Relaxed crystal structures

LiSrAs (Pnma), relaxed in HSE06:
{"group": "Pnma", "cell": {"a": 7.617, "b": 4.51, "c": 8.082}, "sites": [["Sr", "4c", 0.0076, 0.25, 0.7035], ["Li", "4c", 0.1532, 0.25, 0.0702], ["As", "4c", 0.2773, 0.25, 0.4047]]}

NaMgAs (Pnma), relaxed in HSE06:
{"group": "Pnma", "cell": {"a": 7.5, "b": 4.389, "c": 7.908}, "sites": [["Na", "4c", 0.0184, 0.25, 0.6683], ["Mg", "4c", 0.1451, 0.25, 0.0728], ["As", "4c", 0.2849, 0.25, 0.3888]]}

LiSrSb (Pnma), relaxed in HSE06:
{"group": "Pnma", "cell": {"a": 8.039, "b": 4.822, "c": 8.47}, "sites": [["Sr", "4c", 0.0039, 0.25, 0.7075], ["Li", "4c", 0.1587, 0.25, 0.0751], ["Sb", "4c", 0.2776, 0.25, 0.4063]]}

NaSrSb (Pnma), relaxed in HSE06:
{"group": "Pnma", "cell": {"a": 8.252, "b": 4.873, "c": 9.559}, "sites": [["Sr", "4c", 0.0358, 0.25, 0.6825], ["Na", "4c", 0.1364, 0.25, 0.061], ["Sb", "4c", 0.2499, 0.25, 0.3784]]}

LiBeAs (Pnma), relaxed in HSE06:
{"group": "Pnma", "cell": {"a": 6.474, "b": 3.78, "c": 6.735}, "sites": [["Li", "4c", 0.0149, 0.25, 0.6771], ["Be", "4c", 0.1444, 0.25, 0.0717], ["As", "4c", 0.281, 0.25, 0.3925]]}

LaPS (Pnma), relaxed in HSE06:
{"group": "Pnma", "cell": {"a": 17.479, "b": 3.825, "c": 4.046}, "sites": [["La", "4c", 0.1422, 0.25, 0.2884], ["S", "4c", 0.3143, 0.25, 0.2855], ["P", "4c", 0.0038, 0.25, 0.826]]}

LiCdP (Pnma), relaxed in HSE06:
{"group": "Pnma", "cell": {"a": 6.859, "b": 4.208, "c": 7.803}, "sites": [["Li", "4c", -0.0066, 0.25, 0.6391], ["Cd", "4c", 0.146, 0.25, 0.087], ["P", "4c", 0.2489, 0.25, 0.406]]}

LiCaN (Pnma), relaxed in HSE06:
{"group": "Pnma", "cell": {"a": 8.44, "b": 3.638, "c": 5.502}, "sites": [["Ca", "4c", 0.3439, 0.25, 0.0257], ["Li", "4c", 0.4534, 0.25, 0.5743], ["N", "4c", 0.0926, 0.25, 0.2394]]}

LiTlSe (Pnma), relaxed in HSE06:
{"group": "Pnma", "cell": {"a": 8.378, "b": 4.546, "c": 7.409}, "sites": [["Tl", "4c", 0.0257, 0.25, 0.1651], ["Li", "4c", 0.142, 0.25, 0.5807], ["Se", "4c", 0.3195, 0.25, 0.8869]]}
